Relaxed surfaces of VScHfAl3 (R3m)

Miller indices refer to the conventional cell with roughly a = 5.3 Å, c = 12.9 Å. A slab's termination, or an adsorbate's site, needn't be the most stable one. Unless it was free, the lattice is the bulk crystal's, which may come from another functional.

A (10-11) slab (18 Al, 6 Hf, 6 Sc and 6 V atoms), relaxed in r2SCAN with the first 12 atoms held:
36
Lattice="5.3407 0 0 0 9.1428 0 0 0 26.433" pbc="T T F"
Al 1.337 0.726 11.855
Al 4.003 0.726 11.855
V 0 3.014 11.854
Al 1.333 5.298 11.855
Al 4.008 5.298 11.855
V 2.67 7.586 11.854
Hf 2.67 2.962 13.473
Hf 0 7.533 13.473
Al 0 4.519 14.028
Al 2.67 9.09 14.028
Sc 0 1.477 14.579
Sc 2.67 6.049 14.579
Al 1.344 2.235 7.537
Al 3.996 2.235 7.537
Al 1.326 6.807 7.537
Al 4.015 6.807 7.537
V 2.67 4.503 7.626
V 0 9.074 7.626
Hf 0 4.501 9.003
Hf 2.67 9.072 9.003
Al 0 1.496 9.689
Al 2.67 6.067 9.689
Sc 2.67 3.058 10.218
Sc 0 7.629 10.218
Al 1.35 3.709 16.217
Al 3.99 3.709 16.217
Al 1.32 8.28 16.217
Al 4.021 8.28 16.217
V 2.67 1.419 16.263
V 0 5.99 16.263
Hf 0 1.416 17.7
Hf 2.67 5.987 17.7
Al 2.67 2.977 18.534
Al 0 7.548 18.534
Sc 0 4.491 18.753
Sc 2.67 9.062 18.753

A (10-11) slab (36 Al, 12 Hf, 12 Sc and 12 V atoms), relaxed in r2SCAN with the first 32 atoms held:
72
Lattice="9.1428 0 0 0 10.6814 0 0 0 28.0626" pbc="T T F"
Al 1.507 0 11.303
Al 6.079 2.67 11.303
Al 1.507 5.341 11.303
Al 6.079 8.011 11.303
Sc 7.608 0 11.854
Sc 3.037 2.67 11.854
Sc 7.608 5.341 11.854
Sc 3.037 8.011 11.854
V 3.014 0 13.484
Al 0.726 1.337 13.484
Al 5.298 1.333 13.484
V 7.586 2.67 13.484
Al 0.726 4.003 13.484
Al 5.298 4.008 13.484
V 3.014 5.341 13.484
Al 0.726 6.678 13.484
Al 5.298 6.674 13.484
V 7.586 8.011 13.484
Al 0.726 9.344 13.484
Al 5.298 9.348 13.484
Hf 7.533 0 15.102
Hf 2.962 2.67 15.102
Hf 7.533 5.341 15.102
Hf 2.962 8.011 15.102
Al 4.519 0 15.658
Al 9.09 2.67 15.658
Al 4.519 5.341 15.658
Al 9.09 8.011 15.658
Sc 1.477 0 16.208
Sc 6.049 2.67 16.208
Sc 1.477 5.341 16.208
Sc 6.049 8.011 16.208
Sc 9.095 2.696 7.768
Sc 4.524 10.657 7.768
Al 2.246 1.349 9.072
Al 6.817 1.322 9.071
Al 2.286 4.012 9.107
Al 6.787 4.037 9.109
Al 2.216 9.316 9.109
Al 6.858 9.341 9.107
V 9.09 0.092 9.225
V 4.519 2.58 9.226
V 9.089 5.264 9.23
Al 2.253 6.698 9.18
Al 6.825 6.655 9.182
V 4.517 8.088 9.229
Hf 4.5 0.01 10.736
Hf 9.072 2.657 10.736
Hf 4.507 5.345 10.661
Hf 9.079 8.006 10.66
Al 8.279 1.32 17.847
Al 3.73 1.353 17.814
Al 3.707 6.69 17.847
Al 8.301 6.658 17.815
Al 3.711 9.337 17.828
Al 8.282 9.354 17.827
V 6.001 0.01 17.893
V 1.444 2.683 17.918
Al 3.727 3.984 17.858
Al 8.299 4.028 17.857
V 6.016 5.328 17.914
V 1.43 8.001 17.89
Hf 1.394 0.044 19.341
Hf 6.026 2.689 19.321
Hf 1.454 5.325 19.321
Hf 5.965 7.964 19.341
Al 3.079 2.555 20.081
Al 7.65 5.452 20.08
Al 2.967 8.142 20.109
Al 7.54 10.546 20.108
Sc 4.549 0.002 20.371
Sc 9.123 8.006 20.372

A (02-21) slab (18 Al, 6 Hf, 6 Sc and 6 V atoms, net moment 1.8 μB), relaxed in r2SCAN with the first 12 atoms held:
36
Lattice="5.3407 0 0 2.6703 8.7442 0 0 0 27.8119" pbc="T T F"
V 2.67 5.598 12.053
Sc 2.67 0.842 12.905
Al 1.333 3.614 13.193
Al 4.008 3.614 13.193
Al 2.67 7.986 13.189
Hf 5.341 6.359 13.483
V 5.341 1.634 14.329
Sc 2.67 5.622 15.181
Al 5.341 4.021 15.465
Al 4.008 8.394 15.469
Al 6.674 8.394 15.469
Hf 2.67 2.394 15.759
V 5.341 4.82 7.609
Sc 5.341 0.015 8.473
Al 5.341 7.182 8.548
Al 1.33 2.792 8.638
Al 4.011 2.792 8.638
Hf 2.67 5.537 9.037
V 2.67 0.814 9.815
Sc 5.341 4.819 10.624
Al 2.67 3.202 10.919
Al 4.01 7.562 10.908
Al 6.671 7.562 10.908
Hf 5.341 1.57 11.192
V 5.341 6.411 16.605
Sc 5.341 1.657 17.449
Al 2.67 0.038 17.774
Al 3.99 4.441 17.76
Al 6.691 4.441 17.76
Hf 2.67 7.174 18.057
V 2.67 2.488 18.936
Sc 5.341 6.445 19.643
Al 1.284 0.5 19.995
Al 4.056 0.5 19.995
Hf 5.341 3.204 20.098
Al 2.67 4.904 20.102

A (11-20) slab (24 Al, 8 Hf, 8 Sc and 8 V atoms), relaxed in r2SCAN:
48
Lattice="9.1428 0 0 -3.1197 8.7084 0 0 0 25.6768" pbc="T T F"
Al 0.856 4.246 7.634
Al 3.867 8.6 7.634
Al 6.072 2.135 8.822
Al -0.059 6.49 8.822
Sc 3.036 2.779 8.926
V -1.53 4.29 8.915
Sc 6.048 7.133 8.926
V 1.482 8.644 8.915
Hf -0.133 1.683 8.956
Hf 2.879 6.037 8.956
Al 2.229 0.033 10.027
Al 5.241 4.387 10.027
Al 6.836 0.035 10.242
Al 0.705 4.389 10.242
Hf 4.527 1.628 11.443
Hf -1.605 5.982 11.443
V 0.006 0.009 11.48
Al 1.495 2.182 11.526
Sc 7.608 2.741 11.526
V 3.018 4.363 11.48
Al 4.506 6.536 11.526
Sc 1.477 7.095 11.526
Al 5.313 4.351 12.777
Al -0.818 8.705 12.777
Al 0.742 4.351 12.9
Al 3.754 8.705 12.9
V 4.577 0.009 14.197
Hf -0.045 1.628 14.234
Al 6.066 2.182 14.151
Sc 3.037 2.741 14.151
V -1.554 4.363 14.197
Hf 2.967 5.982 14.234
Al -0.065 6.536 14.151
Sc 6.048 7.095 14.151
Al 2.265 0.035 15.435
Al 5.277 4.389 15.435
Al 6.801 0.033 15.65
Al 0.669 4.387 15.65
Hf 4.439 1.683 16.721
Hf -1.692 6.037 16.721
Sc 7.608 2.779 16.751
V 3.041 4.29 16.762
Sc 1.476 7.133 16.751
V -3.09 8.644 16.762
Al 1.501 2.135 16.855
Al 4.512 6.49 16.855
Al 5.427 4.246 18.043
Al -0.704 8.6 18.043

A (01-12) slab (18 Al, 6 Hf, 6 Sc and 6 V atoms), relaxed in r2SCAN with the first 12 atoms held:
36
Lattice="5.3407 0 0 0 10.5884 0 0 0 25.3345" pbc="T T F"
V 0 0.096 11.261
Al 0 2.74 11.26
V 0 5.39 11.261
Al 0 8.034 11.26
Hf 2.67 1.397 12.225
Hf 2.67 6.691 12.225
Al 1.337 4.089 13.143
Al 4.003 4.089 13.143
Al 1.337 9.383 13.143
Al 4.003 9.383 13.143
Sc 0 1.462 14.075
Sc 0 6.757 14.075
Al 2.67 5.252 7.536
Al 2.67 10.547 7.536
V 2.67 2.71 7.567
V 2.67 8.004 7.567
Hf 0 4.126 8.539
Hf 0 9.42 8.539
Al 1.342 1.376 9.405
Al 3.999 1.376 9.405
Al 1.342 6.671 9.405
Al 3.999 6.671 9.405
Sc 2.67 4.022 10.306
Sc 2.67 9.316 10.306
Al 2.67 0.175 15.031
Al 2.67 5.469 15.031
V 2.67 2.836 15.061
V 2.67 8.13 15.061
Hf 0 4.066 15.947
Hf 0 9.36 15.947
Al 1.295 1.503 16.961
Al 4.046 1.503 16.961
Al 1.295 6.797 16.961
Al 4.046 6.797 16.961
Sc 2.67 4.126 17.629
Sc 2.67 9.42 17.629

A (11-23) slab (30 Al, 10 Hf, 10 Sc and 10 V atoms), relaxed in r2SCAN with the first 24 atoms held:
60
Lattice="9.2504 0 0 3.0835 10.1295 0 0 0 25.4735" pbc="T T F"
Sc 3.083 3.211 10.626
Sc 4.625 8.275 10.626
Al 0.77 1.126 10.902
Al 5.395 1.124 10.905
V 6.167 3.659 10.905
Al 2.311 6.191 10.902
Al 6.936 6.189 10.905
V 7.709 8.724 10.905
Hf 9.25 4.081 11.166
Hf 10.792 9.146 11.166
Al 3.086 0.421 12.038
Al 4.628 5.486 12.038
Sc 7.709 1.803 12.895
Sc 9.25 6.867 12.895
V 1.542 2.252 13.174
Al 2.311 4.781 13.175
Al 6.936 4.783 13.171
V 3.083 7.316 13.174
Al 3.853 9.845 13.175
Al 8.478 9.848 13.171
Hf 4.625 2.673 13.435
Hf 6.167 7.738 13.435
Al 9.253 4.078 14.307
Al 10.795 9.143 14.307
Al 3.137 3.262 7.648
Al 4.679 8.327 7.648
Sc 7.724 4.534 8.503
Sc 9.265 9.599 8.503
Al 0.846 2.481 8.599
Al 5.355 2.526 8.597
Al 2.388 7.546 8.599
Al 6.897 7.59 8.597
V 1.554 4.991 8.72
V 3.096 10.056 8.72
Hf 3.049 0.416 8.947
Hf 4.59 5.481 8.947
Al 7.706 1.806 9.759
Al 9.247 6.871 9.759
Sc 3.08 0.382 15.165
Sc 4.622 5.447 15.165
Al 6.927 3.331 15.441
Al 2.321 3.36 15.431
Al 3.862 8.425 15.431
Al 8.469 8.396 15.441
V 6.162 0.794 15.539
V 7.703 5.859 15.539
Hf 9.256 1.279 15.68
Hf 10.797 6.343 15.68
Al 4.637 2.662 16.609
Al 6.178 7.727 16.609
Sc 9.233 4.049 17.355
Sc 10.775 9.114 17.355
V 3.077 4.572 17.636
V 4.619 9.636 17.636
Al 2.246 1.962 17.708
Al 3.788 7.027 17.708
Al 7.045 2.002 17.782
Hf 6.168 4.996 17.779
Al 8.586 7.067 17.782
Hf 7.71 10.061 17.779

A (21-31) slab (36 Al, 12 Hf, 12 Sc and 12 V atoms), relaxed in r2SCAN with the first 28 atoms held:
72
Lattice="10.5884 0 0 -2.507 11.591 0 0 0 25.1702" pbc="T T F"
Hf 1.483 10.039 10.741
Hf 6.778 10.039 10.741
Al 1.392 5.179 10.965
Al 6.686 5.179 10.965
Sc 1.325 0.307 11.181
Sc 6.619 0.307 11.181
Al 0.048 3.046 11.829
V 2.691 3.045 11.829
Al 5.342 3.046 11.829
V 7.985 3.045 11.829
Al -1.208 8.839 11.826
Al 4.086 8.839 11.826
Hf -1.21 5.765 12.473
Hf 4.084 5.765 12.473
Al 3.993 0.905 12.697
Al 9.287 0.905 12.697
Sc 1.418 7.624 12.913
Sc 6.712 7.624 12.913
Al 1.392 4.565 13.559
Al 6.686 4.565 13.559
Al 0.141 10.363 13.562
V 2.785 10.362 13.562
Al 5.435 10.363 13.562
V 8.079 10.362 13.562
Hf 1.39 1.492 14.206
Hf 6.684 1.492 14.206
Al -1.208 8.223 14.429
Al 4.086 8.223 14.429
Al 4.103 2.304 7.629
Al 9.397 2.304 7.629
Sc 1.421 8.817 7.957
Sc 6.715 8.817 7.957
Al 2.634 0.054 8.303
Al 7.928 0.054 8.303
Al 1.285 5.582 8.346
Al 6.579 5.582 8.346
V 5.285 0.017 8.454
V 10.579 0.017 8.454
Hf 1.385 2.701 9.043
Hf 6.679 2.701 9.043
Al -1.203 9.495 9.195
Al 4.091 9.495 9.195
Sc 3.997 4.587 9.508
Sc 9.291 4.587 9.508
Al 3.954 1.52 10.121
Al 9.248 1.52 10.121
V 0.122 7.336 10.063
Al 2.747 7.297 10.116
V 5.416 7.336 10.063
Al 8.042 7.297 10.116
Sc 4.023 3.354 14.625
Sc 9.317 3.354 14.625
Al 2.748 6.137 15.242
Al 8.043 6.137 15.242
V 0.082 6.108 15.312
V 5.377 6.108 15.312
Al 4.008 0.234 15.387
Al 9.303 0.234 15.387
Hf 1.454 8.753 15.841
Hf 6.749 8.753 15.841
Al 1.404 4.021 16.209
Al 6.698 4.021 16.209
Sc -1.226 10.69 16.295
Sc 4.068 10.69 16.295
V 2.734 1.957 16.916
V 8.028 1.957 16.916
Al 0.071 1.9 16.978
Al 5.365 1.9 16.978
Al -1.206 7.763 17.031
Al 4.088 7.763 17.031
Hf 4.105 4.66 17.337
Hf 9.399 4.66 17.337

A (12-32) slab (42 Al, 14 Hf, 14 Sc and 14 V atoms), relaxed in r2SCAN with the first 30 atoms held:
84
Lattice="9.1428 0 0 3.1197 13.7815 0 0 0 26.3873" pbc="T T F"
Hf 7.641 4.479 11.308
Hf 4.63 11.37 11.308
Al 5.406 6.535 11.72
Al 9.977 6.538 11.717
Al 6.966 13.429 11.717
Al 11.537 13.426 11.72
Sc 6.157 1.711 12.138
Sc 3.145 8.602 12.138
Al 9.199 2.059 12.565
V 3.123 5.502 12.562
Al 6.187 8.95 12.565
V 9.254 12.393 12.562
Hf 3.07 2.41 12.995
Hf 9.201 9.3 12.995
Al 5.406 4.469 13.404
Al 9.977 4.465 13.407
Al 6.966 11.356 13.407
Al 11.537 11.36 13.404
Sc 7.717 6.532 13.825
Sc 4.705 13.423 13.825
V 7.694 3.432 14.25
V 4.683 10.323 14.25
Al 1.616 6.88 14.252
Al 7.747 13.771 14.252
Hf 7.641 0.34 14.682
Hf 4.63 7.231 14.682
Al 0.834 2.399 15.091
Al 5.406 2.396 15.094
Al 2.394 9.286 15.094
Al 6.966 9.29 15.091
Al 7.813 1.229 7.583
V 1.609 4.787 7.615
Al 4.802 8.119 7.583
V 7.74 11.678 7.615
Hf 1.567 1.763 8.17
Hf 7.699 8.654 8.17
Al 8.433 3.739 8.342
Al 3.859 3.884 8.348
Al 5.422 10.63 8.342
Al 9.991 10.775 8.348
Sc 6.197 5.843 8.826
Sc 3.186 12.734 8.826
V 6.149 2.699 9.193
Al 9.14 6.187 9.15
V 3.137 9.589 9.193
Al 6.128 13.077 9.15
Hf 3.079 6.589 9.605
Hf 9.211 13.48 9.605
Al 3.843 1.733 10.06
Al 8.427 1.739 10.072
Al 5.415 8.629 10.072
Al 9.975 8.624 10.06
Sc 1.606 3.818 10.443
Sc 7.737 10.708 10.443
V 1.568 0.702 10.838
V 7.699 7.592 10.838
Al 4.647 4.133 10.874
Al 10.778 11.024 10.874
Sc 3.126 4.485 15.458
Sc 9.257 11.376 15.458
Al 6.2 4.813 15.91
Al 3.189 11.704 15.91
V 3.142 1.35 15.968
V 9.273 8.241 15.968
Hf 9.191 5.154 16.4
Hf 6.179 12.044 16.4
Al 0.807 0.313 16.785
Al 6.939 7.204 16.785
Al 5.407 0.382 16.903
Al 2.395 7.273 16.903
Sc 7.732 2.376 17.104
Sc 4.72 9.266 17.104
Al 1.659 2.789 17.621
V 4.657 6.076 17.609
Al 7.79 9.68 17.621
V 10.789 12.967 17.609
Hf 4.568 3.231 17.864
Hf 10.699 10.122 17.864
Al 7.017 4.993 18.416
Al 2.352 5.101 18.415
Al 4.006 11.884 18.416
Al 8.483 11.992 18.415
Sc 3.04 0.329 18.639
Sc 9.171 7.22 18.639
